Relaxed structures: Fm-3m NaI(110) on Pbam Ca2SnO4(010)

4 cells of NaI(110) on 6 of Ca2SnO4(010), with [001] along [001]; the film is strained by +2.4% and −4.5% in the plane and +1.7% along its normal. The learned potential PET-MAD placed the film on the substrate, for up to three pairs of terminations. DFT then relaxed up to 6 Å on each side of the interface, with the rest of the substrate held and the rest of the film rigid, and the same atoms of each slab alone.

The interface (48 Ca, 32 I, 32 Na, 96 O and 24 Sn atoms), relaxed in r2SCAN+rVV10:
232
Lattice="6.5358 0 0 0 17.2438 0 0 0 50.4" pbc="T T F"
O 1.631 3.879 6.933
O 4.899 3.879 6.933
O 1.631 9.627 6.933
O 4.899 9.627 6.933
O 1.631 15.375 6.933
O 4.899 15.375 6.933
Ca 3.266 5.237 7.169
Ca 6.534 5.237 7.169
Ca 3.266 10.985 7.169
Ca 6.534 10.985 7.169
Ca 3.266 16.733 7.169
Ca 6.534 16.733 7.169
O 0 1.515 8.238
O 3.268 1.515 8.238
O 0 7.263 8.238
O 3.268 7.263 8.238
O 0 13.011 8.238
O 3.268 13.011 8.238
Sn 1.634 2.851 8.668
Sn 4.902 2.851 8.668
Sn 1.634 8.599 8.668
Sn 4.902 8.599 8.668
Sn 1.634 14.347 8.668
Sn 4.902 14.347 8.668
O -0.001 4.139 9.249
O 3.267 4.139 9.249
O -0.001 9.887 9.249
O 3.267 9.887 9.249
O -0.001 15.635 9.249
O 3.267 15.635 9.249
Ca 0.001 0.41 10.49
Ca 3.269 0.41 10.49
Ca 0.001 6.158 10.49
Ca 3.269 6.158 10.49
Ca 0.001 11.906 10.49
Ca 3.269 11.906 10.49
O 1.634 2.075 10.55
O 4.902 2.075 10.55
O 1.634 7.823 10.55
O 4.902 7.823 10.55
O 1.634 13.571 10.55
O 4.902 13.571 10.55
O 1.633 4.96 11.667
O 4.901 4.96 11.667
O 1.633 10.708 11.667
O 4.901 10.708 11.667
O 1.633 16.456 11.667
O 4.901 16.456 11.667
Ca 0 3.277 11.763
Ca 3.268 3.277 11.763
Ca 0 9.024 11.763
Ca 3.268 9.024 11.763
Ca 0 14.773 11.763
Ca 3.268 14.773 11.763
O 0 1.305 13.047
O 3.268 1.305 13.047
O 0 7.053 13.047
O 3.268 7.053 13.047
O 0 12.801 13.047
O 3.268 12.801 13.047
Sn 1.634 0 13.522
Sn 4.902 0 13.522
Sn 1.634 5.748 13.522
Sn 4.902 5.748 13.522
Sn 1.634 11.496 13.522
Sn 4.902 11.496 13.522
O 0 4.443 13.997
O 3.268 4.443 13.997
O 0 10.191 13.997
O 3.268 10.191 13.997
O 0 15.939 13.997
O 3.268 15.939 13.997
Ca 0 2.471 15.281
Ca 3.268 2.471 15.281
Ca 0 8.219 15.281
Ca 3.268 8.219 15.281
Ca 0 13.967 15.281
Ca 3.268 13.967 15.281
O 1.634 0.786 15.392
O 4.902 0.786 15.392
O 1.634 6.534 15.392
O 4.902 6.534 15.392
O 1.634 12.282 15.392
O 4.902 12.282 15.392
O 1.634 3.66 16.492
O 4.902 3.66 16.492
O 1.634 9.408 16.492
O 4.902 9.408 16.492
O 1.634 15.156 16.492
O 4.902 15.156 16.492
Ca 0 5.345 16.604
Ca 3.268 5.345 16.604
Ca 0 11.093 16.604
Ca 3.268 11.093 16.604
Ca 0 16.841 16.604
Ca 3.268 16.841 16.604
O 0 1.569 17.887
O 3.268 1.569 17.887
O 0 7.317 17.887
O 3.268 7.317 17.887
O 0 13.065 17.887
O 3.268 13.065 17.887
Sn 1.634 2.874 18.362
Sn 4.902 2.874 18.362
Sn 1.634 8.622 18.362
Sn 4.902 8.622 18.362
Sn 1.634 14.37 18.362
Sn 4.902 14.37 18.362
O 0 4.179 18.837
O 3.268 4.179 18.837
O 0 9.927 18.837
O 3.268 9.927 18.837
O 0 15.675 18.837
O 3.268 15.675 18.837
Ca 3.274 0.405 20.131
Ca 6.521 0.418 20.132
Ca 0.004 6.159 20.131
Ca 3.283 6.158 20.137
Ca 3.265 11.902 20.121
Ca 6.531 11.906 20.132
O 1.633 2.077 20.23
O 4.903 2.08 20.219
O 1.636 7.838 20.222
O 4.908 7.84 20.213
O 1.638 13.6 20.229
O 4.89 13.599 20.225
O 1.648 4.96 21.323
O 4.915 4.952 21.32
O 1.625 10.698 21.315
O 4.901 10.719 21.312
Ca 0 3.306 21.401
Ca 3.285 3.294 21.411
Ca 3.277 9.028 21.389
Ca 6.525 9.02 21.401
Ca 3.269 14.771 21.448
Ca 6.521 14.796 21.372
O 1.64 16.462 21.358
O 4.879 16.463 21.398
O 3.334 7.024 22.618
O 6.52 7.024 22.636
O 6.522 12.782 22.611
O 3.292 1.293 22.701
O 6.481 1.323 22.707
O 3.265 12.775 22.698
Sn 1.611 0.047 23.189
Sn 1.658 5.755 23.186
Sn 4.926 5.753 23.209
Sn 1.619 11.436 23.187
Sn 4.905 11.483 23.196
Sn 4.887 0.04 23.278
O 0.011 4.404 23.621
O 3.304 4.409 23.617
O 6.495 10.131 23.648
O 3.286 10.151 23.596
O 6.521 15.973 23.663
O 3.266 15.917 23.814
Ca 0.027 13.959 24.669
Ca 0.015 2.466 24.818
O 1.687 6.834 24.828
Ca 0.043 8.141 24.831
Ca 3.318 8.183 24.775
O 1.647 1.042 24.908
Ca 3.212 2.553 24.894
O 1.522 12.369 24.927
Ca 3.232 13.691 24.872
O 4.933 6.697 25.031
O 4.99 12.46 24.99
O 4.844 1.03 25.152
Na 3.025 16.808 25.938
Na 6.444 11.545 26.485
I 1.627 4.602 27.032
Na 4.912 5.654 27.056
I 1.848 9.4 27.302
I 1.608 14.338 27.467
Na 5.428 0.803 27.628
I 1.935 0.992 28.138
I 5.063 7.429 29.545
I 5.224 11.744 29.479
I 5.065 3.239 29.566
Na 2.022 11.756 29.635
Na 1.776 7.393 29.665
I 5.047 15.998 29.788
Na 1.779 3.299 29.903
Na 1.771 16.031 30.085
I 1.87 9.596 31.937
Na 5.143 9.63 31.867
Na 5.054 1.006 31.966
Na 5.096 5.34 31.959
I 1.829 5.372 32.04
Na 5.157 13.817 31.954
I 1.88 13.811 32.054
I 1.795 1.038 32.167
Na 1.843 3.144 34.321
I 5.111 3.144 34.321
Na 1.843 7.455 34.321
I 5.111 7.455 34.321
Na 1.843 11.766 34.321
I 5.111 11.766 34.321
Na 1.843 16.077 34.321
I 5.111 16.077 34.321
I 1.843 0.988 36.615
Na 5.111 0.988 36.615
I 1.843 5.299 36.615
Na 5.111 5.299 36.615
I 1.843 9.61 36.615
Na 5.111 9.61 36.615
I 1.843 13.921 36.615
Na 5.111 13.921 36.615
Na 1.843 3.144 38.91
I 5.111 3.144 38.91
Na 1.843 7.455 38.91
I 5.111 7.455 38.91
Na 1.843 11.766 38.91
I 5.111 11.766 38.91
Na 1.843 16.077 38.91
I 5.111 16.077 38.91
I 1.843 0.99 41.17
I 1.843 5.301 41.17
I 1.843 9.612 41.17
I 1.843 13.923 41.17
Na 5.117 0.988 41.29
Na 5.117 5.298 41.29
Na 5.117 9.61 41.29
Na 5.117 13.92 41.29
Na 1.844 3.147 43.298
Na 1.844 7.458 43.298
Na 1.844 11.769 43.298
Na 1.844 16.08 43.298
I 5.112 3.14 43.527
I 5.112 7.451 43.527
I 5.112 11.762 43.527
I 5.112 16.073 43.527

The strained slab of Fm-3m NaI(110) alone (32 I and 32 Na atoms), relaxed in r2SCAN+rVV10:
64
Lattice="6.5358 0 0 0 17.2438 0 0 0 30.24" pbc="T T F"
I 1.849 0.985 7.067
I 1.849 5.295 7.067
I 1.849 9.606 7.067
I 1.849 13.917 7.067
Na 5.113 0.993 7.316
Na 5.113 5.304 7.316
Na 5.113 9.615 7.316
Na 5.113 13.926 7.316
Na 1.848 3.142 9.298
Na 1.848 7.453 9.298
Na 1.848 11.764 9.298
Na 1.848 16.075 9.298
I 5.115 3.148 9.445
I 5.115 7.459 9.445
I 5.115 11.77 9.445
I 5.115 16.081 9.445
I 1.848 0.989 11.673
Na 5.116 0.991 11.723
I 1.848 5.3 11.673
Na 5.116 5.301 11.723
I 1.848 9.611 11.673
Na 5.116 9.612 11.723
I 1.848 13.922 11.673
Na 5.116 13.923 11.723
Na 1.85 3.145 13.967
I 5.118 3.145 13.967
Na 1.85 7.455 13.967
I 5.118 7.455 13.967
Na 1.85 11.766 13.967
I 5.118 11.766 13.967
Na 1.85 16.077 13.967
I 5.118 16.077 13.967
I 1.85 0.989 16.261
Na 5.118 0.989 16.261
I 1.85 5.3 16.261
Na 5.118 5.3 16.261
I 1.85 9.611 16.261
Na 5.118 9.611 16.261
I 1.85 13.922 16.261
Na 5.118 13.922 16.261
Na 1.85 3.145 18.556
I 5.118 3.145 18.556
Na 1.85 7.455 18.556
I 5.118 7.455 18.556
Na 1.85 11.766 18.556
I 5.118 11.766 18.556
Na 1.85 16.077 18.556
I 5.118 16.077 18.556
I 1.849 0.991 20.816
I 1.849 5.302 20.816
I 1.849 9.613 20.816
I 1.849 13.924 20.816
Na 5.123 0.988 20.936
Na 5.123 5.299 20.936
Na 5.123 9.61 20.936
Na 5.123 13.921 20.936
Na 1.85 3.148 22.944
Na 1.85 7.459 22.944
Na 1.85 11.77 22.944
Na 1.85 16.081 22.944
I 5.119 3.141 23.173
I 5.119 7.452 23.173
I 5.119 11.762 23.173
I 5.119 16.073 23.173

The interface (48 Ca, 32 I, 32 Na, 96 O and 24 Sn atoms), relaxed in r2SCAN+rVV10:
232
Lattice="6.5358 0 0 0 17.2438 0 0 0 50.4" pbc="T T F"
O 0 1.084 6.984
O 3.268 1.084 6.984
O 0 6.832 6.984
O 3.268 6.832 6.984
O 0 12.58 6.984
O 3.268 12.58 6.984
Sn 1.633 5.712 7.596
Sn 4.901 5.712 7.596
Sn 1.633 11.46 7.596
Sn 4.901 11.46 7.596
Sn 1.633 17.208 7.596
Sn 4.901 17.208 7.596
O 0 4.421 7.963
O 3.268 4.421 7.963
O 0 10.169 7.963
O 3.268 10.169 7.963
O 0 15.917 7.963
O 3.268 15.917 7.963
Ca 0 2.467 9.166
Ca 3.268 2.467 9.166
Ca 0 8.215 9.166
Ca 3.268 8.215 9.166
Ca 0 13.963 9.166
Ca 3.268 13.963 9.166
O 1.632 0.795 9.421
O 4.9 0.795 9.421
O 1.632 6.543 9.421
O 4.9 6.543 9.421
O 1.632 12.291 9.421
O 4.9 12.291 9.421
O 1.632 3.655 10.432
O 4.9 3.655 10.432
O 1.632 9.403 10.432
O 4.9 9.403 10.432
O 1.632 15.151 10.432
O 4.9 15.151 10.432
Ca 3.267 5.342 10.618
Ca 6.535 5.342 10.618
Ca 3.267 11.09 10.618
Ca 6.535 11.09 10.618
Ca 3.267 16.838 10.618
Ca 6.535 16.838 10.618
O 0 1.569 11.864
O 3.268 1.569 11.864
O 0 7.317 11.864
O 3.268 7.317 11.864
O 0 13.065 11.864
O 3.268 13.065 11.864
Sn 1.634 2.874 12.306
Sn 4.902 2.874 12.306
Sn 1.634 8.622 12.306
Sn 4.902 8.622 12.306
Sn 1.634 14.37 12.306
Sn 4.902 14.37 12.306
O 0 4.179 12.781
O 3.268 4.179 12.781
O 0 9.927 12.781
O 3.268 9.927 12.781
O 0 15.675 12.781
O 3.268 15.675 12.781
Ca 0 0.403 14.065
Ca 3.268 0.403 14.065
Ca 0 6.151 14.065
Ca 3.268 6.151 14.065
Ca 0 11.899 14.065
Ca 3.268 11.899 14.065
O 1.634 2.088 14.176
O 4.902 2.088 14.176
O 1.634 7.836 14.176
O 4.902 7.836 14.176
O 1.634 13.584 14.176
O 4.902 13.584 14.176
O 1.634 4.962 15.276
O 4.902 4.962 15.276
O 1.634 10.71 15.276
O 4.902 10.71 15.276
O 1.634 16.458 15.276
O 4.902 16.458 15.276
Ca 0 3.277 15.387
Ca 3.268 3.277 15.387
Ca 0 9.024 15.387
Ca 3.268 9.024 15.387
Ca 0 14.773 15.387
Ca 3.268 14.773 15.387
O 0 1.305 16.671
O 3.268 1.305 16.671
O 0 7.053 16.671
O 3.268 7.053 16.671
O 0 12.801 16.671
O 3.268 12.801 16.671
Sn 1.634 0 17.146
Sn 4.902 0 17.146
Sn 1.634 5.748 17.146
Sn 4.902 5.748 17.146
Sn 1.634 11.496 17.146
Sn 4.902 11.496 17.146
O 0 4.443 17.621
O 3.268 4.443 17.621
O 0 10.191 17.621
O 3.268 10.191 17.621
O 0 15.939 17.621
O 3.268 15.939 17.621
Ca 0 2.471 18.905
Ca 3.268 2.471 18.905
Ca 0 8.219 18.905
Ca 3.268 8.219 18.905
Ca 0 13.967 18.905
Ca 3.268 13.967 18.905
O 1.634 0.786 19.017
O 4.902 0.786 19.017
O 1.634 6.534 19.017
O 4.902 6.534 19.017
O 1.634 12.282 19.017
O 4.902 12.282 19.017
O 4.902 3.644 20.091
O 1.634 3.664 20.11
O 1.634 9.413 20.103
O 4.902 9.395 20.075
O 1.634 15.168 20.117
O 4.902 15.151 20.086
Ca 3.276 5.351 20.213
Ca 6.527 5.351 20.213
Ca 3.274 11.085 20.206
Ca 6.53 11.085 20.206
Ca 3.274 16.841 20.212
Ca 6.529 16.841 20.212
O 3.279 1.573 21.522
O 6.525 1.573 21.522
O 3.271 7.333 21.507
O 6.533 7.333 21.507
O 0.002 13.083 21.5
O 3.267 13.083 21.5
Sn 1.634 2.913 21.975
Sn 4.902 2.87 21.975
Sn 4.902 8.634 21.967
Sn 1.634 8.678 21.984
Sn 1.634 14.388 21.974
Sn 4.902 14.364 21.955
O 3.316 4.178 22.417
O 6.488 4.178 22.417
O 3.314 9.948 22.39
O 6.49 9.948 22.39
O 3.313 15.69 22.428
O 6.491 15.69 22.428
Ca 0.02 0.466 23.695
Ca 3.248 0.466 23.696
Ca -0.001 6.23 23.689
Ca 3.269 6.23 23.69
Ca 3.281 11.917 23.703
Ca 6.524 11.917 23.703
O 1.634 2.146 23.831
O 1.634 7.907 23.844
O 4.902 7.938 23.916
O 1.634 13.633 23.856
O 4.902 13.673 23.893
O 4.902 2.133 23.968
O 1.634 5.026 24.609
O 1.634 10.739 24.563
O 1.634 16.554 24.632
Ca 0.049 15.041 24.831
Ca 3.22 15.041 24.831
Ca 0.037 3.592 24.862
Ca 3.232 3.592 24.862
O 4.902 5.099 25.023
Ca 0.046 9.276 24.95
Ca 3.222 9.276 24.951
O 4.902 10.794 25.075
O 4.902 16.501 25.317
Na 4.902 1.006 26.719
Na 4.904 6.155 27.015
I 1.638 6.961 27.242
I 1.637 2.173 27.332
Na 4.905 11.206 27.309
I 1.639 11.023 27.698
I 1.636 15.098 27.686
Na 4.903 15.388 27.688
I 4.908 8.74 29.436
I 4.906 4.375 29.493
Na 1.638 4.571 29.483
I 4.907 0.247 29.749
Na 1.642 8.791 29.714
Na 1.639 0.191 29.773
I 4.907 13.128 29.752
Na 1.639 13.012 29.916
Na 4.91 6.608 31.804
I 1.64 2.368 31.95
I 1.641 6.598 31.944
Na 4.909 10.828 31.9
Na 4.909 2.417 31.976
I 1.64 15.277 32.034
Na 4.908 15.258 32.029
I 1.641 10.893 32.09
Na 1.641 0.162 34.282
I 4.909 0.162 34.282
Na 1.641 4.473 34.282
I 4.909 4.473 34.282
Na 1.641 8.784 34.282
I 4.909 8.784 34.282
Na 1.641 13.094 34.282
I 4.909 13.094 34.282
I 1.641 2.317 36.576
Na 4.909 2.317 36.576
I 1.641 6.628 36.576
Na 4.909 6.628 36.576
I 1.641 10.939 36.576
Na 4.909 10.939 36.576
I 1.641 15.25 36.576
Na 4.909 15.25 36.576
Na 1.641 0.162 38.871
I 4.909 0.162 38.871
Na 1.641 4.473 38.871
I 4.909 4.473 38.871
Na 1.641 8.784 38.871
I 4.909 8.784 38.871
Na 1.641 13.094 38.871
I 4.909 13.094 38.871
I 1.641 2.319 41.131
I 1.641 6.63 41.131
I 1.641 10.941 41.131
I 1.641 15.252 41.131
Na 4.915 2.316 41.251
Na 4.915 6.627 41.251
Na 4.915 10.938 41.251
Na 4.915 15.249 41.251
Na 1.642 0.165 43.259
Na 1.642 4.476 43.259
Na 1.642 8.787 43.259
Na 1.642 13.098 43.259
I 4.911 0.158 43.488
I 4.911 4.469 43.488
I 4.911 8.78 43.488
I 4.911 13.091 43.488

The interface (48 Ca, 32 I, 32 Na, 96 O and 24 Sn atoms), relaxed in r2SCAN+rVV10:
232
Lattice="6.5358 0 0 0 17.2438 0 0 0 50.4" pbc="T T F"
O 1.634 0.706 7.139
O 4.902 0.706 7.139
Ca 0.001 2.175 7.141
Ca 3.268 2.175 7.141
O 1.634 6.454 7.139
O 4.902 6.454 7.139
Ca 0.001 7.923 7.141
Ca 3.268 7.923 7.141
O 1.634 12.202 7.139
O 4.902 12.202 7.139
Ca 0.001 13.671 7.141
Ca 3.268 13.671 7.141
O 1.634 3.589 8.118
O 4.901 3.589 8.118
O 1.634 9.336 8.118
O 4.901 9.336 8.118
O 1.634 15.085 8.118
O 4.901 15.085 8.118
Ca 0.001 5.294 8.267
Ca 3.268 5.294 8.267
Ca 0.001 11.042 8.267
Ca 3.268 11.042 8.267
Ca 0.001 16.79 8.267
Ca 3.268 16.79 8.267
O -0.001 1.556 9.587
O 3.267 1.556 9.587
O -0.001 7.304 9.587
O 3.267 7.304 9.587
O -0.001 13.052 9.587
O 3.267 13.052 9.587
Sn 1.634 2.86 10.023
Sn 4.902 2.86 10.023
Sn 1.634 8.608 10.023
Sn 4.902 8.608 10.023
Sn 1.634 14.356 10.023
Sn 4.902 14.356 10.023
O 0 4.165 10.497
O 3.268 4.165 10.497
O 0 9.913 10.497
O 3.268 9.913 10.497
O 0 15.661 10.497
O 3.268 15.661 10.497
Ca 0 0.403 11.78
Ca 3.268 0.403 11.78
Ca 0 6.151 11.78
Ca 3.268 6.151 11.78
Ca 0 11.899 11.78
Ca 3.268 11.899 11.78
O 1.634 2.088 11.892
O 4.902 2.088 11.892
O 1.634 7.836 11.892
O 4.902 7.836 11.892
O 1.634 13.584 11.892
O 4.902 13.584 11.892
O 1.634 4.962 12.991
O 4.902 4.962 12.991
O 1.634 10.71 12.991
O 4.902 10.71 12.991
O 1.634 16.458 12.991
O 4.902 16.458 12.991
Ca 0 3.277 13.103
Ca 3.268 3.277 13.103
Ca 0 9.024 13.103
Ca 3.268 9.024 13.103
Ca 0 14.773 13.103
Ca 3.268 14.773 13.103
O 0 1.305 14.386
O 3.268 1.305 14.386
O 0 7.053 14.386
O 3.268 7.053 14.386
O 0 12.801 14.386
O 3.268 12.801 14.386
Sn 1.634 0 14.861
Sn 4.902 0 14.861
Sn 1.634 5.748 14.861
Sn 4.902 5.748 14.861
Sn 1.634 11.496 14.861
Sn 4.902 11.496 14.861
O 0 4.443 15.337
O 3.268 4.443 15.337
O 0 10.191 15.337
O 3.268 10.191 15.337
O 0 15.939 15.337
O 3.268 15.939 15.337
Ca 0 2.471 16.62
Ca 3.268 2.471 16.62
Ca 0 8.219 16.62
Ca 3.268 8.219 16.62
Ca 0 13.967 16.62
Ca 3.268 13.967 16.62
O 1.634 0.786 16.732
O 4.902 0.786 16.732
O 1.634 6.534 16.732
O 4.902 6.534 16.732
O 1.634 12.282 16.732
O 4.902 12.282 16.732
O 1.634 3.66 17.831
O 4.902 3.66 17.831
O 1.634 9.408 17.831
O 4.902 9.408 17.831
O 1.634 15.156 17.831
O 4.902 15.156 17.831
Ca 0 5.345 17.943
Ca 3.268 5.345 17.943
Ca 0 11.093 17.943
Ca 3.268 11.093 17.943
Ca 0 16.841 17.943
Ca 3.268 16.841 17.943
O 0 1.569 19.226
O 3.268 1.569 19.226
O 0 7.317 19.226
O 3.268 7.317 19.226
O 0 13.065 19.226
O 3.268 13.065 19.226
Sn 1.634 2.874 19.702
Sn 4.902 2.874 19.702
Sn 1.634 8.622 19.702
Sn 4.902 8.622 19.702
Sn 1.634 14.37 19.702
Sn 4.902 14.37 19.702
O 3.257 9.926 20.137
O 3.259 15.675 20.124
O 0.01 4.178 20.171
O 3.26 4.177 20.153
O 0.01 9.926 20.156
O 0.009 15.68 20.153
Ca 0.017 0.406 21.445
Ca 3.25 0.365 21.36
Ca 0.018 6.165 21.43
Ca 3.252 6.162 21.4
Ca 0.019 11.916 21.419
Ca 3.237 11.904 21.392
O 1.654 2.089 21.565
O 4.887 2.074 21.561
O 1.638 7.847 21.576
O 4.897 7.833 21.574
O 1.634 13.619 21.585
O 4.895 13.598 21.589
O 4.859 4.938 22.535
O 4.872 10.725 22.48
O 4.86 16.453 22.535
Ca 3.268 3.253 22.746
O 1.694 4.949 22.698
O 1.655 10.72 22.692
O 1.673 16.492 22.721
Ca 0.01 3.288 22.801
Ca 6.531 9.049 22.812
Ca 3.266 9.031 22.85
Ca 0.006 14.792 22.873
Ca 3.251 14.773 22.887
O 6.534 1.3 23.885
O 0 7.032 23.964
O 0.01 12.798 24.049
O 3.268 7.04 24.05
O 3.245 12.812 24.115
O 3.335 1.456 24.23
Sn 4.901 0.096 24.326
Sn 4.922 5.791 24.327
Sn 4.894 11.565 24.29
Sn 1.617 5.776 24.542
Sn 1.606 0.064 24.591
Sn 1.612 11.473 24.587
O 6.461 4.546 24.868
O 6.396 10.307 24.856
O 3.384 10.352 25.001
O 6.416 16.149 24.961
O 3.339 16.186 25.033
O 3.384 4.745 25.263
Na 3.847 2.752 26.282
Na 4.437 15.015 26.836
I 1.096 1.557 27.081
Na 4.442 10.108 27.145
I 1.316 14.446 27.259
I 0.917 6.347 27.366
Na 3.931 5.973 27.451
I 1.315 10.507 27.57
I 4.369 3.764 29.353
I 4.566 12.499 29.407
Na 1.223 16.653 29.408
I 4.485 16.855 29.376
Na 1.076 3.826 29.476
I 4.446 8.15 29.544
Na 1.201 8.346 29.712
Na 1.298 12.65 29.658
I 1.165 1.73 31.734
I 1.164 6.013 31.747
Na 4.491 14.689 31.673
Na 4.43 1.641 31.754
Na 4.431 5.992 31.815
Na 4.472 10.449 31.774
I 1.204 10.395 31.896
I 1.218 14.72 31.881
Na 1.188 3.898 34.1
I 4.456 3.898 34.1
Na 1.188 8.209 34.1
I 4.456 8.209 34.1
Na 1.188 12.52 34.1
I 4.456 12.52 34.1
Na 1.188 16.831 34.1
I 4.456 16.831 34.1
I 1.188 1.743 36.395
Na 4.456 1.743 36.395
I 1.188 6.054 36.395
Na 4.456 6.054 36.395
I 1.188 10.365 36.395
Na 4.456 10.365 36.395
I 1.188 14.676 36.395
Na 4.456 14.676 36.395
Na 1.188 3.898 38.689
I 4.456 3.898 38.689
Na 1.188 8.209 38.689
I 4.456 8.209 38.689
Na 1.188 12.52 38.689
I 4.456 12.52 38.689
Na 1.188 16.831 38.689
I 4.456 16.831 38.689
I 1.187 1.745 40.949
I 1.187 6.056 40.949
I 1.187 10.367 40.949
I 1.187 14.678 40.949
Na 4.461 1.742 41.069
Na 4.461 6.053 41.069
Na 4.461 10.364 41.069
Na 4.461 14.675 41.069
Na 1.188 3.901 43.077
Na 1.188 8.212 43.077
Na 1.188 12.523 43.077
Na 1.188 16.834 43.077
I 4.457 3.894 43.307
I 4.457 8.205 43.307
I 4.457 12.516 43.307
I 4.457 16.827 43.307
